Relaxed structures: amorphous Ba0.5Ti0.5O0.91N0.39 on 4H-SiC

The learned potential PET-MAD made the insulator by melting and quenching. DFT then relaxed each cell, the stacks only partly.

A cell of the glass alone (Ba21N16O39Ti21), relaxed in r2SCAN:
97
Lattice="12.1258 0.1843 0.0371 0.1843 12.1521 -0.0362 0.0371 -0.0362 11.9336" pbc="T T T"
N 10.234 4.29 0.193
O 7.026 11.142 0.177
O 9.405 0.646 0.278
N 4.473 0.494 0.407
O 8.71 7.47 0.427
O 11.388 8.13 0.382
O 4.638 9.723 0.477
O 2.907 6.617 0.578
O 6.409 2.818 0.657
N 1.392 1.18 1.219
Ti 8.514 11.718 1.163
Ba 7.697 5.297 1.301
Ti 9.931 8.375 1.42
O 1.4 9.702 1.362
N 9.537 10.178 1.37
N 3.816 4.325 1.629
Ti 3.151 0.712 1.747
Ti 10.92 4.177 1.815
O 0.671 4.301 1.933
Ti 5.209 3.113 2.19
Ba 0.938 7.179 2.261
O 10.763 2.458 2.546
Ti 0.226 1.244 2.723
Ba 4.72 6.535 2.716
Ti 2.442 3.697 2.786
Ba 5.804 10.589 2.771
O 8.036 12.215 2.848
N 3.755 2.07 2.943
Ti 1.561 10.486 2.959
O 3.249 11.443 3.017
O 9.884 5.144 3.103
O 10.4 7.866 3.176
N 12.247 11.849 3.287
N 6.248 3.987 3.358
N 7.548 7.013 3.729
Ba 8.44 2.32 3.806
O 1.156 2.257 3.952
N 2.602 5.038 4.067
O 1.477 9.071 4.09
Ti 9.232 6.744 4.251
Ba 9.899 10.509 4.328
O 5.203 8.4 4.532
Ba 11.837 4.369 4.774
O 7.273 10.098 4.934
Ti 6.977 8.354 5.097
Ba 3.172 1.028 5.281
O 9.149 8.142 5.603
O 10.096 2.774 5.799
Ba 6.257 4.928 5.814
Ba 3.067 8.184 5.823
Ti 2.518 4.797 5.979
N 9.06 5.533 6.099
O 2.142 3.087 6.517
N 1.113 5.932 6.652
O 6.895 7.581 6.822
O 10.819 11.52 6.773
O 5.318 1.333 6.999
Ti 9.367 3.86 7.033
N 3.84 5.485 7.059
Ba 12.127 1.628 7.249
Ti 8.853 7.079 7.204
O 2.562 11.451 7.31
N 7.718 3.196 7.561
Ba 5.512 10.767 7.716
O 10.728 7.337 7.84
Ba 12.26 9.552 7.84
Ti 11.873 5.895 7.89
O 7.921 12.073 7.935
Ti 6.804 1.579 8.019
O 10.934 4.258 8.086
Ti 9.783 11.836 8.22
N 2.894 7.982 8.425
Ti 2.538 6.266 8.46
Ba 3.834 3.011 8.557
O 10.268 1.188 8.955
O 8.347 6.892 8.968
Ti 2.422 11.771 9.1
O 1.745 1.383 9.303
O 0.73 5.946 9.348
Ba 5.731 7.014 9.274
O 10.231 10.454 9.294
N 6.131 1.725 9.772
O 1.179 10.643 9.768
O 3.507 5.536 9.931
O 6.022 9.68 9.911
O 3.994 11.304 9.885
Ba 10.426 6.395 10.618
Ba 8.369 9.343 10.579
Ba 8.812 2.448 10.687
O 3.901 3.184 11.114
Ba 2.64 8.735 11.086
Ba 1.221 2.958 11.281
Ti 5.329 10.853 11.3
Ti 5.257 1.966 11.409
Ti 3.956 5.24 11.778
O 5.588 5.938 11.831
Ba 11.744 11.205 11.907

A cell of the glass alone (Ba21N16O39Ti21), relaxed in r2SCAN:
97
Lattice="11.9262 0.4292 -0.2199 0.4292 11.6141 0.2268 -0.2199 0.2268 12.5068" pbc="T T T"
N 5.674 1.651 -0.018
Ti 9.991 3.558 0.096
O 7.546 10.057 0.238
N 10.421 10.179 0.191
N 6.028 4.606 0.278
O 1.374 10.396 0.384
Ba 6.544 7.712 0.54
Ti 6.963 3.008 0.55
O 0.418 7.619 0.618
Ti 12.071 9.75 0.971
O 11.476 3.168 1.182
O 3.624 6.53 1.206
Ti 8.92 10.07 1.307
O 8.617 3.239 1.486
Ti 4.781 1.097 1.648
N 3.068 1.569 1.77
Ba 1.949 3.9 1.929
O 8.822 8.331 1.938
Ba 10.738 6.693 2.147
O 6.164 2.23 2.533
N 12.126 9.748 2.911
N 5.717 11.117 2.869
Ti 3.996 6.732 3.038
O 8.65 11.111 2.99
Ba 1.279 0.127 3.171
O 5.792 6.843 3.33
Ti 7.044 0.81 3.461
Ba 10.342 3.096 3.529
O 3.096 8.207 3.751
N 3.464 5.233 3.952
Ba 6.784 4.394 4.12
O 9.176 5.668 4.232
Ti 1.285 8.298 4.219
O 0.6 6.562 4.3
Ba 7.65 8.479 4.258
O 8.176 1.8 4.451
N 1.131 3.538 4.577
Ti 5.147 10.871 4.594
O 11.411 1.132 4.724
O 5.929 0.524 4.973
Ti 1.768 5.164 4.957
Ba 10.557 10.735 4.96
O 3.535 11.512 5.078
Ba 3.694 2.416 5.396
O 5.54 9.311 5.575
O 1.086 9.048 5.855
Ti 9.424 6.188 5.962
O 9.827 8.032 6.029
Ba 4.643 6.757 6.246
O 5.824 3.407 6.524
O 7.652 6.269 6.521
Ba 11.853 2.799 6.601
O 8.043 9.98 6.622
O 10.748 5.247 6.703
O 2.243 5.517 6.719
Ba 7.461 1.055 7.017
O 2.496 1.511 7.444
Ba 2.775 10.453 7.351
Ba 0.252 7.202 7.528
Ti 6.028 9.572 7.468
Ti 8.955 8.781 7.693
O 5.754 11.22 8.028
N 4.571 8.591 8.147
Ti 6.001 4.032 8.261
O 9.709 2.463 8.358
N 5.681 5.822 8.436
O 9.398 6.997 8.509
Ti 7.605 6.248 8.587
O 7.21 8.492 8.601
O 10.177 9.7 8.563
N 7.769 4.405 8.964
Ti 2.014 1.42 9.164
Ba 2.722 5.121 9.33
Ba 10.881 4.85 9.449
O 1.043 2.898 9.463
O 1.38 11.59 9.49
O 7.858 1.09 9.733
Ti 8.642 2.693 9.841
Ti 5.43 7.845 9.772
N 5.165 3.519 9.915
O 0.723 6.836 9.975
Ba 10.811 11.658 10.271
O 7.201 6.695 10.519
O 3.237 1.303 10.589
Ti 6.265 5.044 10.793
Ba 6.127 11.412 10.777
N 4.531 6.309 10.91
Ba 10.344 7.919 11.004
N 5.047 9.015 11.023
N 10.129 2.721 11.103
Ti 4.18 2.734 11.342
O 7.633 3.635 11.474
Ba 2.366 8.453 11.58
N 2.967 4.051 11.957
Ba 0.891 1.552 12.16
O 10.086 5.526 12.163
Ti 4.061 5.485 12.466

A cell of the glass alone (Ba21N16O39Ti21), relaxed in r2SCAN:
97
Lattice="12.0535 -0.4362 0.0063 -0.4362 12.0886 -0.3214 0.0063 -0.3214 12.2908" pbc="T T T"
O 0.165 10.605 0.003
Ba 2.921 10.764 0.356
Ti 2.694 5.747 0.589
Ba 9.741 10.023 0.624
N 0.365 2.989 0.67
Ba 6.472 4.96 0.887
Ba 10.873 4.654 1.027
N 8.629 6.668 1.055
O 7.16 2.317 1.258
O 4.098 1.076 1.393
Ti 11.346 1.225 1.42
O 4.217 6.17 1.462
Ba 0.43 8.297 1.572
O 5.326 10.516 1.642
O 8.599 -0.166 1.905
N 9.905 2.341 1.944
O 1.51 5.523 1.953
Ti 5.523 1.932 2.08
Ba 2.36 2.725 2.234
O 2.526 8.905 2.646
Ti 8.431 1.42 2.652
Ba 5.593 8.181 2.687
O 10.187 8.661 2.746
Ti 9.225 7.094 2.791
O 0.253 1.13 2.876
N 4.918 3.46 2.985
Ti 5.367 11.349 3.261
O 10.255 5.716 3.408
N 6.192 1.208 3.706
O 7.76 7.376 3.814
Ba 3.084 5.653 4.079
N 3.783 11.022 4.209
O 6.525 10.405 4.263
Ti 2.913 9.343 4.359
O 9.039 1.445 4.47
Ba 11.3 3.165 4.484
Ba 1.822 0.093 4.718
Ti 5.504 2.837 4.668
O 1.951 3.124 4.816
Ba 8.988 9.992 4.803
O 4.075 7.983 4.909
N 6.996 3.699 5.303
O 1.412 9.733 5.305
Ti 8.251 2.457 5.829
Ba 8.488 6.039 5.862
N 4.451 3.049 6.324
O 9.606 3.531 6.343
Ba 5.425 11.253 6.504
Ti 2.485 2.937 6.565
O 2.407 5.815 6.623
O 9.08 8.359 6.61
O 2.081 1.243 6.957
O 0.552 3.763 7.108
Ba 4.728 7.11 7.283
O 9.448 -0.311 7.388
N 7.21 1.802 7.376
Ti 5.981 3.371 7.511
N 6.719 5.136 7.882
Ti 1.424 5.174 7.935
Ba 1.026 9.391 7.92
O 3.389 10.782 7.914
Ba 11.826 0.868 8.264
Ti 8.484 0.777 8.444
O 2.651 3.595 8.507
O 5.703 9.382 8.464
O 0.075 6.391 8.629
Ba 8.767 9.484 8.705
Ba 9.906 4.388 8.799
O 3.073 8.241 8.983
O 9.675 1.911 9.207
Ti 4.174 9.874 9.292
O 11.247 10.418 9.347
N 5.354 3.439 9.426
Ba 3.562 0.931 9.583
O 2.322 5.791 9.551
Ti 6.403 5.036 9.708
O 7.954 -0.2 9.863
Ti 3.639 4.358 9.977
O 1.777 10.927 10.24
N 4.783 5.934 10.331
O 4.581 11.271 10.407
O 1.051 1.292 10.506
Ti 0.471 6.133 10.511
Ti 3.412 7.283 10.559
N 0.001 4.386 10.673
N 8.021 5.106 10.784
Ti 0.135 11.412 10.777
O 8.428 8.278 11.081
O 4.318 8.73 11.185
Ti 1.089 2.981 11.327
O 10.893 6.409 11.318
Ti 8.964 6.585 11.53
Ba 8.877 1.481 11.61
Ba 6.476 10.222 11.576
N 2.874 3.796 11.683
N 1.941 6.845 11.828
O 10.947 -0.131 12.212

A cell of the glass alone (Ba21N16O39Ti21), relaxed in r2SCAN:
97
Lattice="12.4173 0.1878 -0.1649 0.1878 12.3971 0.0189 -0.1649 0.0189 11.8065" pbc="T T T"
Ba 3.218 7.034 0.186
Ba 11.074 8.426 0.239
Ti 6.572 9.483 0.3
Ti 10.292 11.914 0.285
O 4.899 1.616 0.708
Ba 6.868 5.692 0.728
O 5.557 7.998 0.696
O 4.406 4.476 0.761
O 9.463 5.886 0.845
N 5.915 11.128 0.993
O 11.44 10.868 1.244
N 8.77 12.488 1.24
N 7.993 9.572 1.519
Ba 1.647 10.346 1.494
O 11.452 4.168 1.756
Ti 4.776 3.127 1.918
Ti 4.95 12.44 1.854
Ba 8.95 2.589 2.11
Ti 7.664 11.321 2.202
Ti 10.493 5.663 2.31
O 11.136 7.369 2.607
O 3.467 11.836 2.635
O 2.894 7.421 2.771
O 3.324 2.903 2.951
N 6.21 3.734 2.976
N 5.984 0.259 3.221
Ba 0.637 2.828 3.386
Ba 4.614 9.119 3.451
O 9.342 5.252 3.618
Ba 8.524 7.919 3.603
Ba 11.218 11.14 3.831
O 11.065 1.425 3.915
O 8.337 11.236 4.005
Ba 3.9 5.444 4.083
O 1.294 10.269 4.205
Ba 0.744 7.611 4.401
O 6.034 7.055 4.46
N 8.222 2.031 4.597
Ti 6.945 0.496 4.782
Ti 6.755 3.293 4.773
O 0.066 5.012 4.805
Ba 3.435 0.947 4.863
Ti 9.93 1.518 5.333
N 9.807 9.29 5.457
N 5.776 1.851 5.716
O 2.01 3.124 5.679
N 3.676 9.282 5.911
Ti 2.006 10.266 5.921
Ti 8.712 10.861 5.946
N 6.853 4.607 6.074
Ba 10.091 4.954 6.143
Ti 6.544 6.416 6.096
O 6.924 11.578 6.137
N 9.908 12.228 6.099
Ti 1.263 4.744 6.161
N 2.302 6.334 6.335
O 8.237 7.155 6.415
O 10.575 2.457 6.737
O 2.242 11.931 6.675
O 0.914 9.245 6.895
Ti 3.472 7.751 7.01
Ti 9.43 8.452 6.987
N 5.134 6.71 7.374
Ba 0.684 1.8 7.567
Ti 5.721 2.151 7.614
O 0.306 4.487 7.655
O 10.71 7.232 7.797
N 8.575 9.967 7.778
Ba 5.409 10.464 7.864
O 4.581 3.514 8.143
O 5.084 0.768 8.517
Ba 9.657 0.542 8.576
O 7.362 2.384 8.582
Ti 4.817 5.321 8.63
O 3.103 8.379 8.651
Ba 0.957 6.735 8.864
O 12.148 0.275 9.069
O 9.211 4.886 9.061
Ti 9.953 6.595 9.337
Ba 1.397 10.246 9.343
Ti 7.694 3.921 9.567
O 3.404 5.494 9.679
Ti 8.468 9.774 9.711
O 6.297 5.08 9.818
O 9.046 7.983 10.069
O 11.351 6.336 10.34
N 6.75 10.069 10.269
O 0.783 2.428 10.458
Ba 3.33 2.944 10.545
N 9.555 11.082 10.525
Ba 6.616 0.423 10.849
Ti 0.172 0.762 10.835
Ba 10.896 3.907 11.128
O 8.086 3.304 11.158
O 1.05 8.618 11.339
O 1.651 12.091 11.418
O 10.907 1.122 11.553

A cell of the glass alone (Ba21N16O39Ti21), relaxed in r2SCAN:
97
Lattice="12.4003 0.125 0.1741 0.125 12.0703 0.008 0.1741 0.008 12.0792" pbc="T T T"
N 9.934 11.205 0.192
Ba 4.445 8.438 0.299
O 0.876 3.883 0.497
Ba 8.812 8.62 0.576
Ba 3.131 5.209 0.796
Ti 8.348 11.929 0.761
Ti 11.658 10.584 0.877
O 3.592 1.354 0.959
O 5.336 3.674 0.955
Ba 10.98 2.351 1.146
Ba 12.008 6.299 1.645
N 0.175 11.679 1.715
O 8.695 1.247 1.819
Ba 5.147 11.454 1.752
O 11.331 9.062 1.852
Ti 4.366 2.607 2.098
O 2.04 7.214 2.148
O 7.896 10.779 2.349
Ba 7.624 3.614 2.523
N 10.153 4.565 2.478
O 4.827 6.616 2.557
O 3.073 3.553 2.917
O 7.593 8.048 2.867
N 3.711 9.429 3.106
N 5.48 1.693 3.267
Ti 3.332 7.551 3.295
Ba 0.902 9.671 3.4
Ba 1.37 1.411 3.516
O 0.187 5.06 3.702
Ti 6.308 6.976 3.681
O 11.429 2.305 3.813
Ti 7.354 9.771 3.817
Ba 10.044 12.099 3.861
Ti 11.075 4.16 4.001
O 7.068 5.564 4.404
N 5.885 11.005 4.424
Ti 4.596 9.668 4.765
Ti 5.215 0.752 4.869
O 2.74 7.201 4.938
N 5.884 8.293 4.943
O 8.654 9.927 4.958
Ba 2.327 4.611 5.218
N 0.903 11.467 5.401
Ba 9.136 7.189 5.547
N 10.114 4.717 5.65
N 3.471 0.85 5.785
O 9.285 1.004 6.045
O 3.432 9.879 6.208
O 0.298 3.493 6.353
Ti 2.395 11.464 6.415
N 5.991 1.334 6.463
Ba 8.065 3.13 6.672
Ti 11.334 4.687 6.983
Ba 1.383 8.06 7.027
Ba 11.565 1.334 7.058
Ba 7.905 11.374 7.162
Ti 4.388 1.492 7.371
O 10.207 8.915 7.57
O 4.051 3.278 7.739
O 2.924 5.959 7.688
O 11.725 6.4 7.69
Ba 5.163 7.672 7.708
O 7.85 7.129 7.891
O 10.374 3.654 8.246
O 2.075 11.465 8.24
Ti 3.684 4.767 8.749
Ti 9.044 8.264 8.736
O 4.359 0.489 8.933
O 2.912 8.945 8.867
O 5.535 9.981 9
O 9.571 0.874 9.13
Ti 3.749 10.678 9.195
O 7.351 2.854 9.315
O 5.215 5.471 9.291
Ti 11.61 6.817 9.525
O 0.365 8.12 9.499
N 8.425 9.876 9.529
Ba 11.001 10.694 9.627
Ti 10.994 3.611 9.987
Ba 7.652 5.53 10.049
N 9.939 7.274 10.123
Ti 8.549 1.863 10.205
O 2.872 4.084 10.327
N 12.426 2.544 10.432
Ti 6.834 9.701 10.352
N 12.025 5.159 10.453
Ti 1.889 8.94 10.467
Ba 5.206 2.242 10.746
Ti 1.057 3.884 10.804
O 6.716 7.947 10.902
N 3.327 10.416 10.933
O 9.538 3.229 11.088
O 0.52 10.182 11.255
O 2.496 7.606 11.412
Ba 1.734 0.402 11.538
O 7.541 0.999 11.466
O 6.945 10.504 12.033

A cell of the glass alone (Ba21N16O39Ti21), relaxed in r2SCAN:
97
Lattice="12.0047 0.082 0.2692 0.082 11.5601 0.0533 0.2692 0.0533 12.6591" pbc="T T T"
N 8.58 10.225 0.291
O 1.278 0.955 0.548
Ba 0.137 7.37 0.542
O 9.456 7.513 0.493
N 3.366 5.093 0.673
Ba 1.053 3.524 0.878
N 3.542 10.926 0.927
Ti 9.6 3.635 1.125
O 5.42 8.465 1.231
Ti 9.182 9.098 1.726
Ti 3.87 9.253 1.777
O 2.457 8.017 1.911
O 10.881 9.557 1.929
Ba 6.433 11.265 1.939
Ti 2.256 0.387 1.962
O 10.65 4.748 1.992
Ti 2.922 6.169 2.149
O 8.934 2.305 2.244
Ba 6.462 6.314 2.489
N 5.913 2.46 2.593
O 1.293 5.65 2.747
N 2.728 2.007 2.896
O 8.595 7.672 3.063
O 1.192 11.087 3.114
O 8.43 10.13 3.237
Ti 7.538 2.695 3.427
O 4.065 5.923 3.501
Ba 10.372 0.181 3.605
N 4.141 9.714 3.561
Ti 4.374 2.197 3.717
O 7.743 4.314 4.227
Ba 9.913 5.753 4.344
Ba 1.586 8.747 4.293
Ti 7.931 8.705 4.598
O 7.867 1.395 4.676
N 4.525 0.706 4.915
Ba 1.93 4.565 5.01
O 6.899 7.285 4.995
Ba 1.577 0.766 5.227
O 4.229 3.291 5.246
Ti 4.684 10.358 5.165
O 11.973 2.825 5.413
N 6.582 10.014 5.463
O 11.645 10.462 5.609
O 9.279 8.469 5.908
Ti 7.23 0.137 5.965
Ba 5.092 5.76 5.975
O 2.522 6.891 6.278
O 3.189 9.8 6.295
Ti 4.604 1.887 6.608
Ti 10.267 9.966 6.657
O 10.211 4.695 6.773
Ba 8.032 3.311 6.873
N 8.97 11.333 6.889
N 6.249 1.172 7.143
Ti 11.409 3.36 7.06
Ti 3.183 8.2 7.367
O 3.209 1.193 7.499
O 0.892 4.035 7.556
O 4.863 7.745 7.824
O 4.772 3.514 7.937
Ba 7.301 8.043 7.911
O 6.855 5.433 8.033
N 10.583 2.007 8.126
N 10.824 10.21 8.407
Ti 9.809 0.329 8.545
Ba 1.426 11.008 8.524
N 2.005 8.386 8.781
Ba 0.567 6.159 8.964
Ti 5.844 4.41 9.134
Ba 2.44 2.906 9.417
Ba 5.52 0.468 9.597
O 6.929 3.189 9.844
O 7.299 10.051 10.255
N 9.41 0.454 10.393
Ba 9.537 3.192 10.395
O 4.795 5.099 10.527
O 1.383 0.813 10.582
Ti 2.272 8.878 10.615
Ba 10.065 8.933 10.624
N 3.434 10.391 10.639
O 10.537 6.02 10.92
O 7.927 7.046 10.941
O 1.757 4.862 11.035
O 3.921 1.68 11.266
Ba 5.656 8.337 11.338
O 0.537 9.199 11.258
Ti 8.107 11.205 11.478
Ti 3.299 5.685 11.566
N 3.012 7.494 11.589
Ti 2.84 0.287 11.679
Ti 9.125 6.281 11.991
O 6.811 0.802 12.071
Ba 11.404 0.139 12.423
Ba 5.708 3.135 12.529
O 10.886 2.827 12.623
O 8.53 4.647 12.829

A periodic stack with two interfaces, and hydrogen caps where the channel is cut (Ba21C120H24N20O45Si120Ti21), relaxed in r2SCAN:
371
Lattice="9.2284 5.328 0 -9.2284 5.328 0 0 0 49.0773" pbc="T T T"
Si -1.502 7.951 0.001
Si -4.608 2.677 0.055
Si 1.548 2.669 0.322
C -3.07 1.779 0.632
C -0.014 1.779 0.578
C -1.518 4.446 0.642
C 4.639 4.415 0.632
C -7.683 4.46 0.629
C -4.604 4.458 0.594
C 1.576 4.459 0.581
C -6.132 7.104 0.611
C -3.059 7.093 0.632
C 3.096 7.098 0.632
C -1.539 9.759 0.591
C 0.037 7.113 0.653
Si -3.079 1.779 2.507
Si -0.009 1.774 2.529
Si -4.614 4.442 2.493
Si -1.543 4.446 2.502
Si 4.623 4.435 2.505
Si 1.546 4.45 2.529
Si -6.144 7.099 2.535
Si -3.069 7.101 2.501
Si 0.004 7.107 2.507
Si 3.081 7.102 2.506
Si -1.539 9.76 2.493
Si 1.54 9.765 2.499
C -1.538 0.888 3.142
C 1.538 0.888 3.142
C -6.152 3.552 3.142
C -3.076 3.552 3.142
C 0 3.552 3.142
C 3.076 3.552 3.142
C 6.152 3.552 3.142
C -4.614 6.216 3.142
C -1.538 6.216 3.142
C 1.538 6.216 3.142
C 4.614 6.216 3.142
C 0 8.88 3.142
Si -1.538 0.888 5.036
Si 1.538 0.888 5.036
Si -6.152 3.552 5.036
Si -3.076 3.552 5.036
Si 0 3.552 5.036
Si 3.076 3.552 5.036
Si 6.152 3.552 5.036
Si -4.614 6.216 5.036
Si -1.538 6.216 5.036
Si 1.538 6.216 5.036
Si 4.614 6.216 5.036
Si 0 8.88 5.036
C -3.076 1.776 5.666
C 0 1.776 5.666
C 3.076 1.776 5.666
C -7.69 4.44 5.666
C -4.614 4.44 5.666
C -1.538 4.44 5.666
C 1.538 4.44 5.666
C 4.614 4.44 5.666
C 7.69 4.44 5.666
C -3.076 7.104 5.666
C 0 7.104 5.666
C 3.076 7.104 5.666
Si -3.076 1.776 7.554
Si 0 1.776 7.554
Si 3.076 1.776 7.554
Si -7.69 4.44 7.554
Si -4.614 4.44 7.554
Si -1.538 4.44 7.554
Si 1.538 4.44 7.554
Si 4.614 4.44 7.554
Si 7.69 4.44 7.554
Si -3.076 7.104 7.554
Si 0 7.104 7.554
Si 3.076 7.104 7.554
C 0 0 8.178
C -4.614 2.664 8.178
C -1.538 2.664 8.178
C 1.538 2.664 8.178
C 4.614 2.664 8.178
C -6.152 5.328 8.178
C -3.076 5.328 8.178
C 0 5.328 8.178
C 3.076 5.328 8.178
C 6.152 5.328 8.178
C -1.538 7.992 8.178
C 1.538 7.992 8.178
Si 0 0 10.071
Si -4.614 2.664 10.071
Si -1.538 2.664 10.071
Si 1.538 2.664 10.071
Si 4.614 2.664 10.071
Si -6.152 5.328 10.071
Si -3.076 5.328 10.071
Si 0 5.328 10.071
Si 3.076 5.328 10.071
Si 6.152 5.328 10.071
Si -1.538 7.992 10.071
Si 1.538 7.992 10.071
C -3.076 1.776 10.702
C 0 1.776 10.702
C 3.076 1.776 10.702
C -7.69 4.44 10.702
C -4.614 4.44 10.702
C -1.538 4.44 10.702
C 1.538 4.44 10.702
C 4.614 4.44 10.702
C 7.69 4.44 10.702
C -3.076 7.104 10.702
C 0 7.104 10.702
C 3.076 7.104 10.702
H -3.076 1.776 11.772
H 0 1.776 11.772
H 3.076 1.776 11.772
H -7.69 4.44 11.772
H -4.614 4.44 11.772
H -1.538 4.44 11.772
H 1.538 4.44 11.772
H 4.614 4.44 11.772
H 7.69 4.44 11.772
H -3.076 7.104 11.772
H 0 7.104 11.772
H 3.076 7.104 11.772
H -3.076 1.776 15.632
H 0 1.776 15.632
H 3.076 1.776 15.632
H -7.69 4.44 15.632
H -4.614 4.44 15.632
H -1.538 4.44 15.632
H 1.538 4.44 15.632
H 4.614 4.44 15.632
H 7.69 4.44 15.632
H -3.076 7.104 15.632
H 0 7.104 15.632
H 3.076 7.104 15.632
C -3.076 1.776 16.702
C 0 1.776 16.702
C 3.076 1.776 16.702
C -7.69 4.44 16.702
C -4.614 4.44 16.702
C -1.538 4.44 16.702
C 1.538 4.44 16.702
C 4.614 4.44 16.702
C 7.69 4.44 16.702
C -3.076 7.104 16.702
C 0 7.104 16.702
C 3.076 7.104 16.702
Si 0 0 17.333
Si -4.614 2.664 17.333
Si -1.538 2.664 17.333
Si 1.538 2.664 17.333
Si 4.614 2.664 17.333
Si -6.152 5.328 17.333
Si -3.076 5.328 17.333
Si 0 5.328 17.333
Si 3.076 5.328 17.333
Si 6.152 5.328 17.333
Si -1.538 7.992 17.333
Si 1.538 7.992 17.333
C 0 0 19.227
C -4.614 2.664 19.227
C -1.538 2.664 19.227
C 1.538 2.664 19.227
C 4.614 2.664 19.227
C -6.152 5.328 19.227
C -3.076 5.328 19.227
C 0 5.328 19.227
C 3.076 5.328 19.227
C 6.152 5.328 19.227
C -1.538 7.992 19.227
C 1.538 7.992 19.227
Si -3.076 1.776 19.85
Si 0 1.776 19.85
Si 3.076 1.776 19.85
Si -7.69 4.44 19.85
Si -4.614 4.44 19.85
Si -1.538 4.44 19.85
Si 1.538 4.44 19.85
Si 4.614 4.44 19.85
Si 7.69 4.44 19.85
Si -3.076 7.104 19.85
Si 0 7.104 19.85
Si 3.076 7.104 19.85
C -3.076 1.776 21.738
C 0 1.776 21.738
C 3.076 1.776 21.738
C -7.69 4.44 21.738
C -4.614 4.44 21.738
C -1.538 4.44 21.738
C 1.538 4.44 21.738
C 4.614 4.44 21.738
C 7.69 4.44 21.738
C -3.076 7.104 21.738
C 0 7.104 21.738
C 3.076 7.104 21.738
Si -1.538 0.888 22.369
Si 1.538 0.888 22.369
Si -6.152 3.552 22.369
Si -3.076 3.552 22.369
Si 0 3.552 22.369
Si 3.076 3.552 22.369
Si 6.152 3.552 22.369
Si -4.614 6.216 22.369
Si -1.538 6.216 22.369
Si 1.538 6.216 22.369
Si 4.614 6.216 22.369
Si 0 8.88 22.369
C -1.538 0.888 24.262
C 1.538 0.888 24.262
C -6.152 3.552 24.262
C -3.076 3.552 24.262
C 0 3.552 24.262
C 3.076 3.552 24.262
C 6.152 3.552 24.262
C -4.614 6.216 24.262
C -1.538 6.216 24.262
C 1.538 6.216 24.262
C 4.614 6.216 24.262
C 0 8.88 24.262
Si 4.622 4.446 24.833
Si 1.516 4.452 24.847
Si 0.018 1.783 24.945
Si -4.627 4.428 24.872
Si -1.527 4.43 24.881
Si -6.161 7.09 24.851
Si -3.099 7.127 24.883
Si 0.002 7.109 24.923
Si 3.069 7.074 24.927
Si 6.159 7.097 24.898
Si -1.528 9.768 24.917
Si 1.53 9.77 24.934
C 1.436 4.477 26.672
C 4.653 4.465 26.66
C -6.175 7.041 26.679
C -3.058 1.766 26.765
C -4.642 4.407 26.809
C -1.548 4.44 26.842
C 7.69 4.439 26.8
C -0.03 7.116 26.808
C 1.534 9.757 26.836
C 0.052 1.82 26.888
C 3.051 7.018 26.863
C -3.168 7.156 26.913
Si -3.107 5.341 27.012
Si 3.041 5.094 27.317
Si 1.703 2.784 27.36
Si 4.353 2.798 27.387
Si 6.14 5.315 27.369
Si 4.611 7.9 27.437
Si 0 0.014 27.527
Si -1.541 2.64 27.479
Si -6.187 5.346 27.482
Si -0.003 5.353 27.524
Si -1.559 8.012 27.469
Si 1.532 7.981 27.46
N 3.047 3.593 28.48
O 6.035 5.29 29.013
O 4.609 7.871 29.028
O -1.623 2.566 29.123
O -6.086 5.485 29.074
O -1.562 7.902 29.103
O 1.491 7.96 29.113
N 0.078 5.36 29.228
N 9.076 5.41 29.216
Ti 7.526 6.083 29.892
Ti -0.035 7.122 29.904
Ba -3.826 4.676 30.042
Ba 3.581 6.29 30.664
Ba -7.747 4.761 31.213
Ba 0.215 3.506 31.301
O -5.491 3.418 31.714
N 7.549 5.849 31.718
N 0.116 7.496 31.693
O -2.39 3.401 31.977
O -3.356 6.17 32.052
O 1.788 5.265 32.467
Ba -2.255 8.453 32.759
Ti -2.432 1.734 32.942
O 1.418 1.868 33.109
Ti -2.689 4.899 33.058
Ti 0.612 6.405 33.234
N 4.927 6.704 33.409
Ti 3.941 8.288 33.416
N -0.98 5.427 33.496
O 2.078 8.172 33.914
O -4.108 4.239 34.21
N -1.368 1.957 34.477
Ba 3.091 4.186 34.472
Ti 0.521 1.604 34.64
O -3.929 8.123 34.916
O 1.145 5.992 35.188
N -0.87 8.287 35.17
Ti 0.874 8.719 35.326
O -8.223 5.255 35.397
O 1.238 2.785 35.834
Ba -5.205 5.927 35.856
Ba -1.043 4.603 36.058
Ba 5.754 6.711 36.233
Ti -2.601 8.129 36.233
Ti 1.721 6.272 36.88
O 3.369 5.581 36.968
O -2.895 6.41 37.029
O -4.633 3.612 37.147
N 1.535 8.189 37.108
N 6.456 4.255 37.313
O 0.646 5.313 37.983
Ti -6.175 3.578 38.067
Ba -0.426 10.25 38.051
O -6.398 5.359 38.429
Ba 1.951 3.058 38.499
O -2.459 2.275 38.744
Ba -3.419 4.759 39.277
Ba 4.966 5.491 39.335
O 3.27 8.018 39.627
O 0.222 1.722 39.737
Ti -1.486 2.118 40.283
O -0.435 8.905 40.331
O 2.871 4.517 40.415
Ba 1.175 6.543 40.377
Ba -7.461 5.06 40.906
O -1.804 3.683 41.207
N 7.054 5.933 41.234
Ti -1.598 9.489 41.601
O -3.006 8.367 41.792
N -5.181 5.194 42.346
Ba 3.747 3.244 42.382
O 1.758 7.82 42.556
O 1.792 1.478 42.81
Ba 4.501 7.975 43.044
Ba -2.66 5.895 43.09
O -0.562 9.522 43.208
Ti -6.214 5.767 43.742
Ba -0.643 2.017 43.781
Ti 0.803 8.407 43.931
O -5.357 7.086 44.679
O -0.11 7.126 44.838
N -7.419 4.488 44.884
N -1.485 4.462 45.073
O -3.093 1.786 45.183
O -4.419 4.516 45.226
N 3.382 7.046 45.225
O -2.864 7.085 45.305
O 1.116 2.039 45.727
Ba 1.632 4.773 45.662
Ba -1.914 9.453 45.718
Ti -2.755 3.684 46.093
Ti -4.33 6.384 46.194
Ti -1.279 6.141 46.293
Ti 4.712 6.509 46.339
Ti 2.977 8.724 46.25
Ti -7.788 5.768 46.36
N -2.955 5.33 47.298
N -6.146 5.441 47.276
O -4.614 2.721 47.432
O -1.704 2.758 47.426
O 9.201 5.33 47.425
N -0.015 5.421 47.383
O 3.339 5.372 47.424
O 6.026 5.394 47.438
O -4.563 7.822 47.424
N 1.763 8.168 47.373
O -1.457 7.816 47.466
Si -1.57 2.706 49.024
Si -6.153 5.325 49.003
Si -3.032 5.329 49.026
Si 3.16 5.338 49.041
Si -4.568 7.981 49.045
Si 1.56 8.006 49.039
Si 6.144 5.331 49.06
Si 0.003 5.356 49.052
Si -0.002 10.625 49.071
